Computed properties of LaIrPdGa2 (P4/nmm)

The starting structure is a guess, made by putting other elements into another crystal's structure, and relaxing or resizing it with learned potentials.

We optimised the atoms and lattice with plane-wave r2SCAN in our DFT code, keeping the symmetry. We then ran the hybrid HSE06 (our DFT code) on the result. For comparison we relaxed it with PBEsol (our DFT code) and the machine-learned potential PET-OMAD-S.

Computing times, on virtual CPUs of a shared AMD EPYC server
Method | k-points | One run
r2SCAN (our DFT code) | 7×7×3 | 40 s on 1 CPU
r2SCAN (VASP) | 7×7×3 | not given
PBEsol (our DFT code) | 7×7×3 | 21 s on 1 CPU
MS0 (VASP) | 7×7×3 | not given
r2SCAN+SOC (our DFT code) | 7×7×3 | 48 s on 2 CPUs
HSE06 (our DFT code) | 7×7×3 | 68 s on 6 CPUs
PET-OMAD-S | n/a | under 1 s on 1 CPU
One run is the wall time to compute the 10-atom cell from scratch, at fixed geometry with those k-points, plus any analysis of its bands, orbitals and charges, which differs between methods.

HSE06 tends to make a metal's bands too wide and its moments too large, so a GGA is often nearer to measurement. The density of states is a broadened average over interpolated bands, and can be 20% or more from the value at the Fermi level itself.

The crystal is tetragonal (P4/nmm). Its primitive cell in POSCAR format:
LaIrPdGa2
1.0
4.3333 0 0
0 4.3333 0
0 0 10.2616
Ga Pd La Ir
4 2 2 2
Direct
0 0 0.5
0.5 0.5 0.5
0.5 0 0.8729
0 0.5 0.1271
0 0 0
0.5 0.5 0
0.5 0 0.2554
0 0.5 0.7446
0.5 0 0.6315
0 0.5 0.3685

At 0 K, PET-OMAD-S finds no imaginary vibration in a supercell of 40 atoms.

Property | Method and value
Formation energy (eV/atom) | r2SCAN gives −0.842, PBEsol gives −0.762, PET-OMAD-S gives −0.765
Volume per atom (Å³) | r2SCAN gives 19.27, PBEsol gives 18.83, PET-OMAD-S gives 18.84
Bulk modulus (GPa) | PET-OMAD-S gives 115
Density of states at E_F (states/eV per atom) | r2SCAN gives 0.79, HSE06 gives 0.70, PBEsol gives 0.81
Highest phonon at Γ (cm⁻¹) | PBEsol gives 230, PET-OMAD-S gives 215

It has no band gap in r2SCAN. It has none in HSE06 either.